Computed properties of Ta2Ni12AlGa (I4/mmm)

This crystal was derived from TaCo6Ga (P4/mmm; itself a constructed crystal) by replacing 50% of the Ga by Al in an ordered pattern, then replacing Co by Ni.

Method
Structure relaxed by PBEsol in the program Quantum ESPRESSO. Relaxed separately: the machine-learned potential PET-OMat-S.

Computing times, on virtual CPUs of a shared Intel Xeon server
Method | k-points | One run
PBEsol (Quantum ESPRESSO) | 7×7×7 | 5 min on 16 CPUs
r2SCAN (VASP) | 7×7×7 | not given
PET-OMat-S | n/a | under 1 s on 1 CPU
PBEsol+DMFT (w2dynamics) | 8×8×8 | not given
One run is the wall time to compute the 16-atom cell from scratch, at fixed geometry with those k-points, plus any analysis of its bands, orbitals and charges, which differs between methods. DMFT's k-points and times are for primitive cells, which can have fewer atoms, and one run covers its bands and all the iterations of its loop.

The properties listed below are for a state with no moment on Ni. The density of states is a broadened average over interpolated bands, and can be 20% or more from the value at the Fermi level itself.

Properties
Property | Method and value
Formation energy (eV/atom) | PBEsol gives −0.417, PET-OMat-S gives −0.393
Volume per atom (Å³) | PBEsol gives 11.40, PET-OMat-S gives 11.80
Bulk modulus (GPa) | PET-OMat-S gives 204
Density of states within 0.4 eV of E_F (states/eV per atom) | PBEsol gives 0.38

It has no band gap in PBEsol, and the states at the Fermi level are mainly Ni d. Dynamical mean-field theory (PBEsol+DMFT in w2dynamics; U = 8.5 eV and J = 0.93 eV on Ni d) describes the paramagnet at 600 K. Such results depend on U and J. The paramagnet is a Fermi liquid. It has a mass enhancement of 1.2 and no large unscreened d moment.

Stability
At 0 K, PET-OMat-S finds no imaginary vibration in a supercell of 64 atoms.

Structure
data_Ta2Ni12AlGa
_symmetry_space_group_name_H-M 'I4/mmm'
_symmetry_Int_Tables_number 139
_cell_length_a 5.068
_cell_length_b 5.068
_cell_length_c 14.203
_cell_angle_alpha 90
_cell_angle_beta 90
_cell_angle_gamma 90
loop_
_atom_site_label
_atom_site_fract_x
_atom_site_fract_y
_atom_site_fract_z
Ni1 0 0.5 0.25
Ni2 0 0.5 0
Ni3 0.2501 0.2501 0.1234
Al1 0 0 0
Ga1 0 0 0.5
Ta1 0 0 0.2489